Relaxed point defects in Sc3Ti2N4 (C2/m)

Each is one defect in a periodic cell, named by the atoms that it adds and removes. Nearby atoms may have rearranged, and its site needn't be the most stable one. Unless it was free, the lattice is the bulk crystal's, which may come from another functional.

One N vacancy (N31Sc24Ti16), relaxed in r2SCAN:
71
Lattice="4.0328 -6.2822 -6.5687 -4.0328 -6.2822 6.5687 -2.4252 0 -12.9409" pbc="T T T"
Sc 0.444 -6.282 -14.342
N -0.999 -7.856 -13.682
N -0.999 -4.709 -13.682
Sc -2.417 -6.282 -12.941
N 1.399 -6.282 -12.305
Sc -0.042 -7.85 -11.65
Sc -0.042 -4.714 -11.65
N -1.511 -9.426 -10.956
N -1.505 -6.282 -10.952
N -1.511 -3.138 -10.956
Ti 2.458 -6.282 -10.537
Ti -2.797 -11.005 -10.428
Ti -2.78 -7.857 -10.445
Ti -2.78 -4.707 -10.445
Ti -2.797 -1.559 -10.428
Ti -0.858 -9.429 -8.991
Ti -0.866 -6.282 -8.978
Ti -0.858 -3.135 -8.991
N 3.119 -6.282 -8.57
N -2.117 -10.991 -8.468
N -2.118 -7.85 -8.467
N -2.118 -4.714 -8.467
N -2.117 -1.573 -8.468
Sc 1.651 -7.851 -7.862
Sc -3.672 -6.282 -7.923
Sc 1.651 -4.714 -7.862
Sc -3.601 -9.41 -7.771
Sc -3.601 -3.154 -7.771
N 0.206 -9.418 -7.203
N 0.2 -6.282 -7.215
N 0.206 -3.146 -7.203
N -5.033 -7.85 -7.115
N -5.033 -4.714 -7.115
Sc -1.214 -10.996 -6.472
Sc -1.173 -7.891 -6.495
Sc -1.173 -4.673 -6.495
Sc -1.214 -1.568 -6.472
Sc -6.452 -6.282 -6.375
N 2.605 -7.851 -5.826
N 2.605 -4.713 -5.826
N -2.638 -9.402 -5.733
N -2.638 -3.163 -5.733
Sc 1.172 -9.42 -5.158
Sc 1.162 -6.282 -5.175
Sc 1.172 -3.144 -5.158
Sc -4.11 -7.887 -5.058
Sc -4.11 -4.677 -5.058
N -0.32 -10.996 -4.47
N -0.323 -7.842 -4.473
N -0.323 -4.722 -4.473
N -0.32 -1.568 -4.47
N -5.537 -6.282 -4.387
Ti -1.58 -9.403 -3.968
Ti -1.58 -3.161 -3.968
Ti -1.531 -6.282 -3.871
Ti 0.344 -10.988 -2.512
Ti 0.368 -7.867 -2.498
Ti 0.368 -4.697 -2.498
Ti 0.344 -1.577 -2.512
Ti -4.869 -6.282 -2.428
N -0.914 -9.425 -1.994
N -0.899 -6.282 -1.992
N -0.914 -3.14 -1.994
Sc -2.389 -7.861 -1.275
Sc -2.389 -4.703 -1.275
N -3.819 -6.282 -0.646
Sc -0.004 -9.429 0.001
Sc -0.004 -3.135 0.001
N -1.424 -7.853 0.744
N -1.424 -4.712 0.744
Sc -2.851 -6.282 1.41
